Relaxed structures: Na2CdSiSe4

One point defect at a time was put into Na2CdSiSe4: Se interstitial; Cu interstitial. The perfect cell has 32 atoms. Its lattice was held, and the atoms relaxed.

Na2CdSiSe4 (I-42m), relaxed in r2SCAN:
{"group": "I-42m", "cell": {"a": 7.564, "c": 6.707}, "sites": [["Cd", "2a", 0, 0, 0], ["Na", "4c", 0, 0.5, 0], ["Se", "8i", 0.1715, 0.1715, 0.7057], ["Si", "2b", 0, 0, 0.5]]}

Na2CdSiSe4 (I-42m), relaxed in r2SCAN+D4:
{"group": "I-42m", "cell": {"a": 7.503, "c": 6.683}, "sites": [["Cd", "2a", 0, 0, 0], ["Na", "4c", 0, 0.5, 0], ["Se", "8i", 0.1729, 0.1729, 0.7059], ["Si", "2b", 0, 0, 0.5]]}

A neutral Se interstitial in Na2CdSiSe4 (I-42m), 32-atom cell, relaxed in r2SCAN:
33
Lattice="0 -7.564 6.7075 -7.564 0 6.7075 -7.564 0 -6.7075" pbc="T T T"
Si -7.602 -0.196 -3.307
Se -8.874 -1.36 -1.805
Se -4.939 -2.235 -1.357
Na -7.636 -3.515 -0.165
Cd -7.489 -7.406 -0.009
Si -11.327 -3.817 0.033
Si -3.693 -3.585 -0.042
Na -10.696 -0.233 0.002
Se -5.304 -4.554 1.343
Se -10.014 -2.666 1.518
Se -2.415 -2.488 1.466
Se -6.217 -1.236 2.044
Se -8.949 -6.467 2.053
Se -14.047 -1.808 2.219
Na -7.9 -3.916 3.339
Na -0.48 -3.95 3.353
Cd -11.677 -3.83 3.377
Cd -3.859 -3.656 3.441
Na -11.446 -7.492 3.533
Na -11.181 -0.17 3.562
Se -13.912 -6.01 4.606
Se -6.318 -6.308 4.657
Se -8.708 -1.266 4.816
Se -2.528 -5.103 5.294
Se -10.132 -5.041 5.348
Se -5.041 -2.412 5.447
Cd -7.359 -7.471 6.742
Na -7.522 -3.706 6.724
Na -3.567 -7.539 6.886
Se -5.097 -5.164 8.005
Se -12.866 -6.953 8.13
Se -8.938 -6.346 8.633
Si -7.551 -7.481 10.059

A neutral Se interstitial in Na2CdSiSe4 (I-42m), 32-atom cell, relaxed in PBEsol:
33
Lattice="0 -7.4836 6.6252 -7.4836 0 6.6252 -7.4836 0 -6.6252" pbc="T T T"
Si -7.492 -0.166 -3.277
Se -8.807 -1.353 -1.796
Se -4.927 -2.248 -1.394
Cd -7.518 -7.212 -0.051
Na -7.536 -3.479 -0.136
Si -11.21 -3.763 0.04
Si -3.65 -3.531 -0.026
Na -10.662 -0.193 -0.039
Se -5.346 -6.973 1.441
Se -5.232 -4.525 1.357
Se -9.879 -2.588 1.5
Se -2.373 -2.393 1.472
Se -8.872 -6.328 2.046
Se -6.157 -1.263 1.985
Se -13.871 -1.81 2.193
Na -0.43 -3.917 3.336
Cd -11.418 -3.819 3.346
Na -7.682 -3.826 3.306
Na -11.304 -7.474 3.433
Cd -3.782 -3.626 3.401
Na -11.05 -0.199 3.495
Se -13.714 -5.958 4.549
Se -6.198 -6.24 4.651
Se -8.638 -1.279 4.772
Se -2.476 -5.07 5.234
Se -9.96 -4.997 5.306
Se -5.022 -2.383 5.357
Na -7.461 -3.703 6.645
Cd -7.355 -7.42 6.652
Na -3.652 -7.451 6.762
Se -5.062 -5.096 7.959
Se -8.876 -6.249 8.52
Si -7.476 -7.412 9.928

A neutral Se interstitial in Na2CdSiSe4 (I-42m), 32-atom cell, relaxed in r2SCAN+D4:
33
Lattice="0 -7.5026 6.6834 -7.5026 0 6.6834 -7.5026 0 -6.6834" pbc="T T T"
Si -7.536 -0.187 -3.302
Se -8.811 -1.366 -1.813
Se -4.92 -2.189 -1.346
Na -7.614 -3.588 -0.192
Si -11.244 -3.787 0.035
Si -3.671 -3.543 -0.045
Na -10.612 -0.226 -0.018
Se -5.282 -4.494 1.349
Se -9.92 -2.633 1.505
Se -2.377 -2.456 1.451
Se -8.864 -6.39 2.031
Se -6.144 -1.233 2.062
Se -13.93 -1.81 2.198
Na -0.471 -3.922 3.335
Na -7.803 -3.849 3.322
Cd -11.589 -3.762 3.358
Cd -3.824 -3.578 3.431
Na -11.344 -7.37 3.51
Na -11.089 -0.114 3.58
Se -13.8 -5.951 4.619
Se -6.267 -6.244 4.656
Se -8.658 -1.267 4.793
Se -2.52 -5.07 5.26
Se -10.055 -5.001 5.321
Se -5.03 -2.383 5.441
Cd -7.293 -7.47 6.716
Cd -14.899 -7.433 6.694
Na -7.48 -3.779 6.696
Na -3.526 -7.475 6.864
Se -5.057 -5.141 7.988
Se -12.734 -6.873 8.114
Se -8.861 -6.286 8.588
Si -7.491 -7.412 10.033

A neutral Cu interstitial in Na2CdSiSe4 (I-42m), 32-atom cell, relaxed in r2SCAN:
33
Lattice="0 -7.564 6.7075 -7.564 0 6.7075 -7.564 0 -6.7075" pbc="T T T"
Se -8.778 -1.342 -1.917
Se -5.056 -2.523 -1.396
Na -11.011 -0.12 -0.003
Si -11.338 -3.82 0.066
Na -7.589 -3.823 0.054
Si -3.779 -3.738 0.058
Cd -1.14 -0.07 0.089
Se -9.993 -2.53 1.388
Se -2.508 -2.356 1.418
Se -5.056 -5.012 1.494
Se -6.187 -1.261 1.972
Se -13.847 -1.108 1.952
Se -8.862 -6.033 2.357
Na -11.316 -7.561 3.403
Na -14.823 -3.79 3.394
Cd -11.122 -3.845 3.424
Na -7.129 -3.772 3.41
Na -11.298 -0.103 3.429
Si -7.519 -0.071 3.412
Si -7.529 -7.48 3.48
Cd -3.496 -3.775 3.476
Se -8.81 -1.553 4.529
Se -13.799 -6.316 4.815
Se -6.192 -6.265 4.883
Se -5 -2.497 5.369
Se -2.483 -5.249 5.472
Se -10 -5.074 5.509
Na -7.542 -3.563 6.713
Cd -7.623 -7.519 6.794
Na -4.31 -7.538 6.775
Cu -13.784 -6.847 7.102
Se -5.102 -5.007 8.213
Se -8.828 -6.256 8.812

A neutral Cu interstitial in Na2CdSiSe4 (I-42m), 32-atom cell, relaxed in PBEsol:
33
Lattice="0 -7.4836 6.6252 -7.4836 0 6.6252 -7.4836 0 -6.6252" pbc="T T T"
Na -3.706 -0.016 -3.261
Se -8.705 -1.354 -1.882
Se -5.047 -2.466 -1.36
Si -3.72 -3.704 0.045
Na -10.85 -0.105 0.012
Si -11.208 -3.781 0.069
Na -7.493 -3.81 0.055
Cd -1.044 -0.148 0.099
Se -9.854 -2.499 1.414
Se -2.433 -2.334 1.417
Se -4.976 -4.968 1.523
Se -13.671 -1.146 1.897
Se -6.094 -1.277 1.957
Se -8.787 -5.993 2.261
Na -11.206 -7.435 3.385
Si -7.443 -7.421 3.419
Na -14.774 -3.751 3.356
Cd -11.11 -3.759 3.379
Na -7.14 -3.726 3.367
Si -7.443 -0.046 3.363
Cd -3.489 -3.684 3.47
Se -8.784 -1.509 4.469
Se -13.648 -6.208 4.782
Se -6.113 -6.173 4.815
Se -4.981 -2.427 5.322
Se -2.428 -5.209 5.388
Se -9.877 -5.03 5.357
Na -7.456 -3.655 6.643
Cd -7.495 -7.476 6.703
Na -4.189 -7.458 6.693
Cu -13.599 -6.751 7.051
Se -5.075 -4.987 8.115
Se -8.735 -6.153 8.648

A neutral Cu interstitial in Na2CdSiSe4 (I-42m), 32-atom cell, relaxed in r2SCAN+D4:
33
Lattice="0 -7.5026 6.6834 -7.5026 0 6.6834 -7.5026 0 -6.6834" pbc="T T T"
Na -11.226 -0.013 -3.289
Se -8.716 -1.344 -1.906
Se -5.027 -2.494 -1.39
Na -10.917 -0.112 -0.005
Si -11.246 -3.786 0.066
Na -7.517 -3.776 0.058
Si -3.743 -3.704 0.058
Cd -1.118 -0.076 0.085
Se -9.906 -2.498 1.391
Se -2.473 -2.323 1.416
Se -5.014 -4.972 1.5
Se -13.726 -1.124 1.942
Se -6.133 -1.263 1.959
Se -8.803 -5.986 2.339
Na -14.734 -3.761 3.386
Cd -11.048 -3.82 3.411
Na -7.091 -3.743 3.402
Na -11.21 -0.096 3.407
Si -7.457 -0.067 3.398
Si -7.469 -7.429 3.462
Cd -3.469 -3.739 3.469
Se -8.754 -1.543 4.512
Se -13.672 -6.257 4.798
Se -6.13 -6.208 4.855
Se -4.972 -2.462 5.35
Se -2.448 -5.213 5.454
Se -9.904 -5.038 5.486
Na -7.475 -3.545 6.7
Na -4.258 -7.478 6.75
Cd -7.558 -7.448 6.767
Cu -13.66 -6.795 7.078
Se -5.076 -4.977 8.179
Se -8.766 -6.187 8.778
